Relaxed point defects in Zn3Ge3Al3Ga4N13 (P21)

Each is one defect in a periodic cell, named by the atoms that it adds and removes. Nearby atoms may have rearranged, and its site needn't be the most stable one. Unless it was free, the lattice is the bulk crystal's, which may come from another functional.

C in place of one N atom (Al12CGa16Ge12N51Zn12, charge +1, atomic moments summing to 1.4 μB), loosely relaxed in r2SCAN:
104
Lattice="0 10.2915 0 -5.7083 0 9.8104 5.7456 0 9.8319" pbc="T T T"
Al 0.448 5.149 1.731
Al 0.419 10.278 1.732
N 0.353 1.874 1.797
N 0.371 7.024 1.806
Ga 0.841 2.586 3.521
N 0.897 4.536 3.466
Ga 0.848 7.732 3.525
N 0.886 9.686 3.467
N -2.219 4.493 4.348
Al -2.184 7.704 4.287
N -2.229 9.595 4.342
Al -2.201 2.61 4.355
Ga -0.453 0.004 4.762
N -0.485 1.972 4.831
Ga -0.431 5.165 4.767
N -0.47 7.12 4.836
Ga 3.105 2.561 5.802
Ga 3.109 7.704 5.805
N 3.079 4.531 5.853
N 3.074 9.677 5.854
N 0.116 4.456 6.491
N 0.109 9.603 6.488
Al 0.012 2.577 6.552
Al 0.012 7.72 6.55
N 1.71 1.883 6.945
N 1.716 7.03 6.951
Ge 1.74 0.013 7.054
Ge 1.747 5.163 7.055
Ga -3.077 2.578 7.297
N -3.153 4.528 7.269
Ga -3.079 7.72 7.275
N -3.16 9.673 7.27
N -1.276 2.038 7.828
Zn -1.309 5.152 7.79
N -1.282 7.187 7.822
Zn -1.315 10.288 7.788
Ge -4.405 -0.001 8.539
N -4.436 1.878 8.458
Ge -4.398 5.153 8.539
N -4.432 7.026 8.454
Zn 2.262 2.564 8.801
N 2.151 4.59 8.785
Zn 2.259 7.714 8.811
N 2.144 9.742 8.787
Zn 4.014 0.018 9.339
N 4.091 2.026 9.334
Zn 4.016 5.173 9.32
N 4.087 7.176 9.368
Ge -0.845 2.578 9.57
N -0.761 4.44 9.604
Ge -0.847 7.719 9.567
N -0.773 9.586 9.598
N 0.824 1.863 10.04
N 0.813 7.009 10.031
Ge 0.897 5.148 10.062
Ge 0.886 10.278 10.071
Zn -3.967 2.58 10.299
N -4.035 4.587 10.26
Zn -3.97 7.729 10.302
N -4.049 9.742 10.265
N -2.1 2.013 10.849
Zn -2.211 5.14 10.822
N -2.101 7.163 10.847
Zn -2.219 10.275 10.823
Ge 4.456 2.612 11.05
Ge 4.449 7.702 11.101
N 4.493 4.484 11.158
N 4.467 9.575 11.175
N 1.337 4.598 11.815
Zn 1.355 7.693 11.848
N 1.296 9.721 11.81
Zn 1.296 2.581 11.851
C 3.212 1.921 12.351
Ga 3.14 5.139 12.363
N 3.203 7.09 12.374
Ga 3.094 10.243 12.363
Ge -1.71 2.584 12.582
Ge -1.702 7.727 12.58
N -1.669 4.449 12.685
N -1.683 9.595 12.687
Al 0.032 5.141 13.093
N -0.073 7.018 13.15
Al 0.021 10.271 13.09
N -0.074 1.868 13.151
N -3.042 1.955 13.78
Ga -3.063 5.131 13.828
N -3.036 7.102 13.782
Ga -3.074 10.272 13.829
N 0.521 4.541 14.802
N 0.514 9.69 14.804
Ga 0.485 2.582 14.879
Ga 0.484 7.727 14.873
N 2.255 1.893 15.338
N 2.262 7.042 15.307
Al 2.223 5.153 15.364
Al 2.224 10.282 15.359
Ga -0.81 0.01 16.111
Ga -0.805 5.163 16.107
N -0.856 1.964 16.158
N -0.852 7.113 16.169
N -0.311 4.46 17.824
N -0.321 9.603 17.831
Al -0.382 2.583 17.882
Al -0.39 7.723 17.902

C in place of one N atom (Al12CGa16Ge12N51Zn12, charge +3), loosely relaxed in r2SCAN:
104
Lattice="0 10.2915 0 -5.7083 0 9.8104 5.7456 0 9.8319" pbc="T T T"
Al 0.477 5.21 1.781
N 0.387 7.097 1.844
Al 0.457 9.889 1.769
Ge -0.963 2.644 1.861
N 0.917 4.586 3.511
N 0.902 9.697 3.522
Ga 0.87 2.652 3.643
Ga 0.864 7.706 3.618
Al -2.184 7.717 4.326
Al -2.207 2.585 4.404
N -2.211 4.471 4.388
N -2.216 9.613 4.374
Ga -0.451 0.009 4.815
Ga -0.441 5.175 4.822
N -0.478 1.975 4.867
N -0.475 7.126 4.878
Ga 3.109 2.574 5.793
Ga 3.121 7.72 5.831
N 3.092 4.536 5.877
N 3.087 9.69 5.871
N 0.128 4.462 6.528
N 0.116 9.607 6.52
Al 0.003 2.588 6.57
Al 0.015 7.728 6.589
N 1.706 1.877 6.906
N 1.726 7.042 6.964
Ge 1.746 0.01 7.06
Ge 1.759 5.184 7.067
Ga -3.04 2.586 7.294
N -3.149 4.531 7.301
Ga -3.055 7.729 7.293
N -3.152 9.684 7.298
Zn -1.303 0.003 7.826
Zn -1.299 5.167 7.827
N -1.27 2.045 7.855
N -1.272 7.196 7.856
Ge -4.401 0 8.539
N -4.451 1.888 8.482
N -4.41 7.04 8.482
Ge -4.378 5.179 8.557
Zn 1.958 2.669 8.696
N 2.158 4.616 8.814
Zn 2.238 7.676 8.825
N 2.132 9.739 8.799
N 3.94 2.149 8.89
Zn 3.986 9.894 9.339
Zn 4.03 5.124 9.377
N 4.101 7.167 9.4
Ge -0.843 2.59 9.598
N -0.755 4.449 9.633
Ge -0.833 7.734 9.593
N -0.76 9.598 9.63
C 4.342 1.805 9.96
N 0.816 1.867 10.056
Ge 0.894 5.168 10.107
N 0.819 7.024 10.064
Ge 0.892 10.289 10.095
Zn -3.836 2.685 10.189
N -4.043 4.623 10.298
Zn -3.92 7.714 10.303
N -4.032 9.795 10.276
Zn -2.184 10.289 10.85
N -2.118 2.023 10.863
Zn -2.184 5.172 10.852
N -2.089 7.185 10.874
Ge 4.415 7.645 11.152
N 4.446 9.563 11.23
N 4.523 4.453 11.255
Zn 1.409 2.583 11.842
N 1.341 4.607 11.836
N 1.345 9.765 11.832
Zn 1.356 7.72 11.874
Ga 3.108 -0.001 12.432
Ga 3.109 5.127 12.421
N 3.195 7.077 12.421
N 3.232 1.952 12.498
Ge -1.686 2.607 12.584
Ge -1.684 7.745 12.605
N -1.661 4.466 12.704
N -1.669 9.613 12.704
N -0.056 1.881 13.106
Al 0.046 5.156 13.102
Al 0.041 10.29 13.096
N -0.063 7.033 13.168
N -3.053 1.967 13.758
N -3.018 7.121 13.811
Ga -3.027 5.157 13.859
Ga -3.042 10.286 13.851
Ga 0.511 2.597 14.796
N 0.534 4.554 14.815
N 0.529 9.694 14.81
Ga 0.496 7.736 14.884
N 2.268 7.051 15.339
N 2.246 1.89 15.366
Al 2.232 5.162 15.391
Al 2.226 10.281 15.387
Ga -0.794 0.002 16.096
N -0.834 1.96 16.062
Ga -0.799 5.191 16.096
N -0.843 7.125 16.184
Al -0.224 2.674 17.63
N -0.301 4.489 17.835
N -0.308 9.592 17.833
Al -0.366 7.69 17.908

C in place of one N atom (Al12CGa16Ge12N51Zn12, atomic moments summing to 0.6 μB), loosely relaxed in r2SCAN:
104
Lattice="0 10.2915 0 -5.7083 0 9.8104 5.7456 0 9.8319" pbc="T T T"
Al 0.411 5.137 1.745
Al 0.451 10.218 1.705
C 0.348 1.878 1.817
N 0.353 7.018 1.806
Ga 0.878 2.626 3.531
N 0.9 4.579 3.487
Ga 0.844 7.717 3.527
N 0.9 9.667 3.466
Al -2.182 2.575 4.273
N -2.227 4.471 4.337
Al -2.19 7.724 4.281
N -2.223 9.621 4.331
Ga -0.437 0.013 4.754
N -0.471 1.978 4.826
Ga -0.448 5.166 4.772
N -0.484 7.126 4.838
Ga 3.114 2.559 5.82
Ga 3.105 7.708 5.809
N 3.077 4.532 5.865
N 3.077 9.679 5.857
Al 0.009 2.576 6.544
N 0.106 4.457 6.492
Al 0.006 7.725 6.549
N 0.113 9.606 6.484
N 1.708 1.884 6.944
N 1.708 7.033 6.946
Ge 1.742 0.017 7.057
Ge 1.736 5.166 7.058
Ga -3.081 2.568 7.268
N -3.163 4.521 7.267
Ga -3.083 7.713 7.272
N -3.157 9.668 7.255
N -1.286 2.041 7.82
Zn -1.318 5.149 7.793
N -1.285 7.188 7.824
Zn -1.313 10.29 7.786
N -4.437 7.008 8.447
N -4.438 1.865 8.461
Ge -4.414 5.136 8.533
Ge -4.4 10.274 8.529
Zn 2.235 2.574 8.805
N 2.129 4.599 8.788
Zn 2.251 7.715 8.814
N 2.141 9.741 8.787
Zn 4.012 0.025 9.341
N 4.051 2.036 9.348
Zn 3.998 5.167 9.328
N 4.082 7.173 9.37
Ge -0.845 2.577 9.565
N -0.778 4.441 9.605
Ge -0.851 7.723 9.569
N -0.768 9.587 9.599
N 0.803 1.868 10.032
N 0.805 7.018 10.034
Ge 0.887 0.003 10.067
Ge 0.879 5.154 10.071
N -4.023 9.697 10.237
Zn -3.92 2.584 10.274
N -4.061 4.583 10.272
Zn -3.972 7.695 10.297
Zn -2.22 5.132 10.832
Zn -2.214 10.272 10.82
N -2.095 2.01 10.856
N -2.101 7.155 10.851
Ge 4.421 2.602 11.073
Ge 4.433 7.707 11.101
N 4.441 4.484 11.175
N 4.466 9.577 11.179
Zn 1.35 2.572 11.842
N 1.31 4.613 11.815
Zn 1.348 7.719 11.847
N 1.322 9.76 11.811
Ga 3.124 0 12.357
N 3.191 1.955 12.368
Ga 3.104 5.152 12.368
N 3.189 7.103 12.378
Ge -1.696 2.583 12.592
Ge -1.703 7.734 12.58
N -1.677 4.452 12.693
N -1.673 9.602 12.688
Al 0.026 5.145 13.091
Al 0.032 10.289 13.086
N -0.067 1.879 13.151
N -0.076 7.026 13.152
N -3.016 1.963 13.806
Ga -3.058 5.142 13.842
N -3.033 7.109 13.785
Ga -3.068 10.282 13.83
N 0.515 4.545 14.805
N 0.518 9.689 14.8
Ga 0.485 2.582 14.873
Ga 0.481 7.727 14.874
N 2.268 1.895 15.301
N 2.263 7.04 15.301
Al 2.228 10.288 15.35
Al 2.225 5.142 15.356
Ga -0.805 0.01 16.112
Ga -0.807 5.159 16.116
N -0.845 1.962 16.173
N -0.856 7.112 16.173
N -0.326 4.446 17.832
N -0.321 9.596 17.83
Al -0.404 2.567 17.907
Al -0.396 7.717 17.908

C in place of one N atom (Al12CGa16Ge12N51Zn12, charge +2, atomic moments summing to 0.7 μB), loosely relaxed in r2SCAN:
104
Lattice="0 10.2915 0 -5.7083 0 9.8104 5.7456 0 9.8319" pbc="T T T"
Ge -0.983 2.56 1.72
Al 0.476 5.175 1.777
N 0.401 7.051 1.847
Al 0.437 9.985 1.778
N 0.926 4.571 3.51
N 0.907 9.701 3.522
Ga 0.846 2.633 3.601
Ga 0.867 7.71 3.595
Al -2.18 7.71 4.322
Al -2.191 2.583 4.387
N -2.202 4.47 4.39
N -2.22 9.605 4.383
Ga -0.454 0.007 4.816
Ga -0.43 5.171 4.811
N -0.475 1.969 4.867
N -0.466 7.125 4.874
Ga 3.113 2.572 5.799
Ga 3.122 7.726 5.833
N 3.104 4.539 5.88
N 3.087 9.694 5.874
N 0.134 4.462 6.523
N 0.113 9.605 6.522
Al 0.006 2.585 6.564
Al 0.02 7.727 6.587
N 1.7 1.872 6.899
N 1.73 7.042 6.967
Ge 1.746 0.009 7.067
Ge 1.765 5.183 7.067
Ga -3.048 2.592 7.294
N -3.132 4.541 7.299
Ga -3.055 7.741 7.298
N -3.161 9.695 7.307
Zn -1.306 0.009 7.827
Zn -1.286 5.166 7.824
N -1.273 2.05 7.852
N -1.269 7.199 7.856
Ge -4.419 0.014 8.546
N -4.459 1.901 8.473
N -4.403 7.062 8.491
Ge -4.361 5.198 8.554
Zn 1.99 2.654 8.699
N 2.152 4.621 8.811
Zn 2.253 7.662 8.841
N 2.117 9.709 8.796
N 3.953 2.293 8.857
Zn 4.044 5.093 9.376
N 4.107 7.147 9.413
Zn 3.966 9.966 9.399
Ge -0.845 2.591 9.596
N -0.755 4.45 9.635
Ge -0.834 7.737 9.595
N -0.766 9.6 9.634
C 4.101 1.657 9.912
N 0.81 1.864 10.05
Ge 0.898 5.165 10.105
N 0.814 7.022 10.072
Ge 0.894 10.287 10.093
Zn -3.861 2.672 10.194
N -4.031 4.619 10.291
Zn -3.937 7.738 10.322
N -4.044 9.813 10.287
Zn -2.189 0.003 10.853
N -2.122 2.03 10.863
Zn -2.185 5.173 10.853
N -2.093 7.19 10.875
N 4.536 4.42 11.246
Ge 4.437 7.624 11.165
N 4.462 9.503 11.278
Zn 1.425 2.571 11.837
N 1.347 4.6 11.833
N 1.343 9.761 11.834
Zn 1.373 7.714 11.877
Ga 3.134 5.098 12.41
N 3.201 7.049 12.426
Ga 3.117 10.284 12.426
N 3.241 1.942 12.504
Ge -1.686 2.607 12.586
Ge -1.682 7.746 12.607
N -1.654 4.469 12.706
N -1.667 9.614 12.707
Al 0.043 0.002 13.1
N -0.052 1.884 13.107
Al 0.056 5.157 13.098
N -0.058 7.036 13.171
N -3.053 1.972 13.761
N -3.015 7.121 13.813
Ga -3.04 0.001 13.855
Ga -3.027 5.152 13.861
Ga 0.517 2.599 14.802
N 0.545 4.558 14.808
N 0.525 9.703 14.82
Ga 0.5 7.745 14.889
N 2.272 7.054 15.344
N 2.256 1.896 15.361
Al 2.242 5.163 15.389
Al 2.227 10.289 15.391
Ga -0.797 0.019 16.12
N -0.822 1.975 16.066
Ga -0.784 5.205 16.09
N -0.84 7.14 16.187
Al -0.256 2.709 17.663
N -0.267 4.535 17.816
Al -0.374 7.699 17.925
N -0.329 9.6 17.857

C in place of one N atom (Al30CGa40Ge30N129Zn30, charge -1), relaxed in r2SCAN:
260
Lattice="-11.4539 -5.1457 -0.0216 5.7083 -10.2915 -9.8104 5.7456 -10.2915 9.8319" pbc="T T T"
N -2.123 -13.41 -8.818
N 4.433 -10.992 -8.456
Al -5.315 -15.436 -8.087
N -5.413 -13.558 -8.034
Zn 1.318 -12.862 -7.802
N 1.289 -10.818 -7.834
N 3.166 -13.487 -7.268
Ga 3.082 -10.294 -7.275
N 3.15 -8.337 -7.266
N -1.706 -16.152 -6.953
Ge -1.761 -12.855 -7.048
N -1.698 -10.959 -6.974
Al -0.017 -15.428 -6.556
Al -0.009 -10.291 -6.559
N -0.083 -13.547 -6.515
N -4.86 -16.075 -6.366
N -4.872 -10.872 -6.367
Ga -4.882 -12.855 -6.301
Ga 6.55 -12.859 -6.284
N -3.077 -18.636 -5.855
C -3.092 -13.473 -5.85
Ga -3.105 -15.417 -5.812
Ga -3.102 -10.338 -5.814
N 3.481 -16.12 -5.472
Al 3.518 -12.867 -5.526
N -7.976 -10.969 -5.493
N 3.482 -10.972 -5.473
Al 3.518 -7.723 -5.524
Ga -6.187 -10.283 -5.064
Ga 5.273 -10.277 -5.053
Ga 5.263 -15.431 -5.046
N -6.248 -13.465 -4.988
N 5.226 -13.474 -4.971
Ga 0.439 -17.996 -4.768
N 0.475 -16.037 -4.839
Ga 0.43 -12.86 -4.777
N 0.478 -10.89 -4.841
Ga 0.442 -7.712 -4.769
N 2.222 -18.692 -4.34
Al 2.183 -15.439 -4.288
N 2.225 -13.544 -4.339
Al 2.187 -10.297 -4.289
N 2.217 -8.398 -4.337
Al 2.19 -5.15 -4.284
Ga -2.646 -18.025 -4.02
N -2.668 -16.076 -3.959
N 8.785 -16.057 -3.952
Ga -2.648 -12.888 -4.048
N -2.663 -10.885 -3.956
Ga -2.644 -7.741 -4.024
Ga -0.843 -20.572 -3.525
N -0.895 -18.623 -3.469
Ga -0.855 -15.418 -3.53
Ga -0.843 -10.283 -3.528
N -0.893 -8.322 -3.468
Ga -0.84 -5.139 -3.526
N -0.881 -13.469 -3.449
Al 5.714 -18.013 -3.259
N 5.82 -16.134 -3.321
Al -5.728 -12.873 -3.284
Al 5.717 -12.863 -3.261
N -5.631 -10.985 -3.336
N 5.823 -10.984 -3.319
Al -5.736 -7.721 -3.275
N 7.415 -13.562 -2.856
N -4.035 -8.406 -2.874
Ge -3.998 -15.42 -2.771
Ge 7.447 -15.426 -2.751
N -4.034 -13.555 -2.843
Ge -3.999 -10.279 -2.768
Ga -8.826 -7.723 -2.551
N 2.547 -21.206 -2.544
Ga 2.623 -18.012 -2.539
N 2.548 -16.057 -2.546
Ga 2.625 -12.869 -2.542
N 2.552 -10.912 -2.545
Ga 2.631 -7.725 -2.538
N 2.551 -5.767 -2.544
Zn 4.395 -20.584 -2.021
N 4.421 -18.541 -1.988
Zn 4.394 -15.435 -2.021
N 4.425 -13.395 -1.984
Zn -7.054 -10.297 -2.037
Zn 4.401 -10.29 -2.02
N -7.03 -8.252 -2.003
N 4.425 -8.249 -1.98
N -0.36 -21.281 -1.81
N -0.356 -16.135 -1.809
N -0.354 -10.987 -1.804
N -0.356 -5.844 -1.808
Al -0.433 -23.16 -1.729
Al -0.433 -18.012 -1.735
Al -0.426 -12.868 -1.732
Al -0.428 -7.725 -1.734
Al -0.427 -2.578 -1.731
N 1.273 -18.709 -1.36
N 1.282 -13.562 -1.35
N 1.277 -8.418 -1.356
N 1.275 -3.273 -1.354
Ge 1.301 -20.586 -1.271
Ge 1.301 -15.438 -1.276
Ge 1.306 -10.294 -1.276
Ge 1.306 -5.148 -1.273
Zn -3.493 -18.015 -1.014
Zn 7.957 -18.016 -0.995
N -3.604 -15.993 -1.032
N 7.847 -15.989 -1.02
Zn -3.486 -12.875 -1.007
N -3.603 -10.844 -1.03
Zn -3.487 -7.734 -1.008
N -3.601 -5.704 -1.039
Zn -1.734 -20.571 -0.493
Zn 9.723 -20.57 -0.467
N -1.66 -18.558 -0.454
Zn -1.732 -15.427 -0.493
Zn -1.73 -10.288 -0.49
N -1.653 -8.273 -0.451
Zn -1.731 -5.14 -0.489
N -1.653 -3.127 -0.455
N 9.784 -18.557 -0.439
N -1.651 -13.414 -0.445
Ge -6.592 -12.862 -0.259
Ge -6.595 -7.715 -0.256
Ge 4.866 -23.15 -0.247
N 4.944 -21.283 -0.217
Ge 4.856 -18.005 -0.24
N 4.938 -16.14 -0.208
Ge 4.861 -12.858 -0.239
N -6.516 -10.998 -0.22
N 4.938 -10.995 -0.201
N -6.515 -5.852 -0.223
N 6.512 -18.711 0.221
Ge -4.858 -15.433 0.24
N -4.94 -13.569 0.218
N 6.515 -13.567 0.228
Ge -4.86 -10.288 0.241
N -4.939 -8.424 0.207
Ge -4.859 -5.142 0.239
N -4.929 -3.278 0.191
Ge 6.595 -20.577 0.256
Ge 6.592 -15.432 0.259
N -9.796 -5.694 0.436
Zn 1.741 -23.153 0.513
N 1.651 -21.131 0.453
Zn 1.731 -18 0.49
N 1.654 -15.987 0.452
Zn 1.736 -12.858 0.494
N 1.657 -10.843 0.454
Zn -9.72 -7.705 0.477
Zn 1.737 -7.714 0.492
N 1.656 -5.702 0.453
Zn 3.49 -20.598 1.01
N 3.601 -18.56 1.036
Zn 3.487 -15.451 1.008
N 3.606 -13.42 1.041
Zn -7.967 -10.301 0.993
Zn 3.489 -10.301 1.011
N -7.851 -8.28 1.017
N 3.605 -8.275 1.043
Zn -7.962 -5.142 1.007
Ge -1.312 -23.156 1.271
Ge -1.305 -18.009 1.274
Ge -1.3 -12.868 1.279
Ge -1.303 -7.723 1.276
Ge -1.299 -2.575 1.274
N -1.284 -21.277 1.353
N -1.276 -16.133 1.362
N -1.274 -10.992 1.366
N -1.274 -5.849 1.362
Al 0.423 -20.583 1.736
Al 0.431 -15.444 1.736
Al 0.432 -10.298 1.735
Al 0.431 -5.154 1.733
N 0.354 -18.7 1.804
N 0.362 -13.564 1.814
N 0.359 -8.42 1.811
N 0.359 -3.28 1.806
Zn 7.057 -18.01 2.035
N -4.426 -15.971 1.989
N 7.025 -15.967 2.004
Zn -4.392 -12.869 2.025
Zn 7.062 -12.866 2.041
N -4.426 -10.828 1.988
Zn -4.398 -7.719 2.019
N -4.425 -5.681 1.983
Ga -2.63 -20.588 2.537
N -2.549 -18.63 2.548
Ga -2.629 -15.442 2.539
N -2.548 -13.488 2.55
Ga -2.631 -10.297 2.539
N -2.55 -8.343 2.545
Ga -2.632 -5.148 2.535
Ge 3.999 -18.005 2.773
Ge 4.005 -12.856 2.771
Ge -7.448 -7.711 2.751
Ge 4.005 -7.71 2.773
N 4.032 -16.131 2.878
N -7.42 -10.99 2.86
N 4.034 -10.987 2.881
N 5.634 -18.696 3.337
Al 5.735 -15.443 3.279
N -5.822 -13.562 3.326
N 5.633 -13.559 3.342
Al -5.718 -10.297 3.261
Al 5.736 -10.296 3.282
N -5.819 -8.421 3.322
Ga 0.843 -18.009 3.528
N 0.894 -16.048 3.471
Ga 0.844 -12.856 3.53
N 0.897 -10.902 3.47
Ga 0.842 -7.712 3.528
N 0.896 -5.761 3.469
N 2.666 -18.63 3.975
Ga 2.642 -15.459 4.024
N 2.67 -13.482 3.974
Ga 2.644 -10.31 4.024
N 2.668 -8.338 3.975
Ga 2.643 -5.163 4.022
Al -2.187 -18.015 4.289
N -2.225 -16.117 4.342
Al -2.189 -12.871 4.289
N -2.226 -10.974 4.342
Al -2.193 -7.723 4.284
N -0.482 -18.606 4.844
Ga -0.441 -15.431 4.771
N -0.479 -13.467 4.838
Ga -0.444 -10.284 4.766
N -0.482 -8.322 4.837
N -5.229 -16.042 4.974
N 6.225 -16.036 4.994
N -5.23 -10.898 4.974
Ga -5.265 -12.858 5.051
Ga 6.191 -12.86 5.067
N -3.484 -18.689 5.476
Al -3.519 -15.443 5.53
N -3.485 -13.547 5.474
Al -3.522 -10.297 5.528
Ga 3.106 -12.885 5.81
Ga 3.103 -7.735 5.81
N 3.079 -16.053 5.859
N 3.079 -10.911 5.858
N -6.605 -13.477 6.344
Ga 4.905 -10.284 6.31
N 4.852 -13.474 6.365
N 0.113 -16.13 6.495
N 0.116 -10.987 6.487
Al 0.01 -12.869 6.551
N 1.713 -13.559 6.948
N 1.708 -8.413 6.947
Ge 1.743 -15.428 7.063
Ge 1.742 -10.281 7.06
N -3.16 -16.059 7.269
Ga -3.08 -12.871 7.28
Zn -1.314 -15.439 7.801
N -1.281 -13.398 7.815
N 5.39 -10.991 8.024
Ge -4.403 -15.436 8.543
N -4.436 -13.562 8.454
Zn 2.262 -12.875 8.816
N 2.145 -10.845 8.788
